Relaxed point defects in Ti5N4 (I4/m)

Each is one defect in a periodic cell, named by the atoms that it adds and removes. Nearby atoms may have rearranged, and its site needn't be the most stable one. Unless it was free, the lattice is the bulk crystal's, which may come from another functional.

One N vacancy (N39Ti50, net moment 0.3 μB), relaxed in r2SCAN:
89
Lattice="6.6669 -6.6669 0 3.3337 3.3336 -10.6237 13.3347 13.3346 -21.2473" pbc="T T T"
N 18.003 12.674 -29.742
Ti 19.268 8.749 -27.626
N 21.336 9.328 -27.617
N 18.664 10.67 -27.621
Ti 17.925 12.6 -27.623
Ti 15.422 14.065 -27.623
Ti 19.999 6.667 -25.494
N 19.33 8.665 -25.495
Ti 15.934 12.078 -25.498
Ti 17.917 5.932 -23.377
Ti 15.416 7.398 -23.374
N 17.333 8.005 -23.374
N 14.67 9.34 -23.376
Ti 16.664 10.008 -23.369
Ti 14.075 11.28 -23.361
N 15.996 12.007 -23.376
Ti 15.948 5.427 -21.247
N 18.001 6.001 -21.247
Ti 19.95 6.652 -21.247
N 15.328 7.338 -21.247
Ti 17.39 7.922 -21.247
N 12.678 8.66 -21.247
Ti 14.59 9.27 -21.247
Ti 12.081 10.737 -21.247
N 13.999 11.349 -21.247
Ti 9.997 9.982 -19.169
Ti 14.067 4.571 -19.126
N 15.997 5.328 -19.121
Ti 17.917 5.932 -19.117
Ti 15.416 7.398 -19.121
N 10.668 8.003 -19.131
Ti 12.61 8.751 -19.12
N 11.999 10.672 -19.117
Ti 14.582 2.605 -17.008
Ti 12.079 4.069 -17.001
N 14.003 4.671 -17
Ti 9.267 5.41 -16.997
N 11.341 5.997 -17.003
Ti 13.333 6.668 -16.997
N 8.671 7.34 -16.994
Ti 10.739 7.916 -17.009
N 12.665 8.668 -17.001
N 10.669 1.337 -14.871
Ti 12.6 2.082 -14.869
N 14.669 2.661 -14.878
Ti 9.999 3.334 -14.874
N 11.997 4.003 -14.874
Ti 14.067 4.587 -14.871
N 9.332 5.334 -14.87
Ti 11.257 5.933 -14.872
Ti 8.754 7.398 -14.871
N 10.67 8.003 -14.878
Ti 5.406 4.064 -12.795
Ti 9.277 5.417 -12.751
N 8.665 7.338 -12.754
N 11.336 -0.688 -12.736
Ti 10.733 1.237 -12.745
N 12.663 1.995 -12.75
Ti 7.903 2.614 -12.729
N 7.335 4.67 -12.74
Ti 6.663 6.649 -12.702
N 9.335 -1.349 -10.624
Ti 11.235 -0.673 -10.624
Ti 8.724 0.723 -10.624
N 10.662 1.323 -10.624
Ti 5.939 2.045 -10.624
N 8.012 2.665 -10.624
Ti 10.016 3.319 -10.624
Ti 7.478 4.609 -10.624
N 7.332 -1.996 -8.497
Ti 9.272 -1.265 -8.51
N 11.336 -0.688 -8.511
Ti 6.663 0.007 -8.502
N 8.665 0.67 -8.496
Ti 4.074 1.279 -8.51
N 5.995 2.006 -8.495
Ti 7.903 2.614 -8.518
Ti 5.406 4.064 -8.453
Ti 9.998 -3.334 -6.377
Ti 7.399 -2.081 -6.376
N 9.329 -1.336 -6.376
N 4.003 1.336 -6.37
N 2.004 0.672 -4.253
Ti 7.915 -4.062 -4.239
Ti 5.412 -2.598 -4.246
N 4.673 -0.671 -4.245
Ti 4.071 1.249 -4.239
Ti 5.938 -4.598 -2.113
N 5.331 -2.664 -2.128
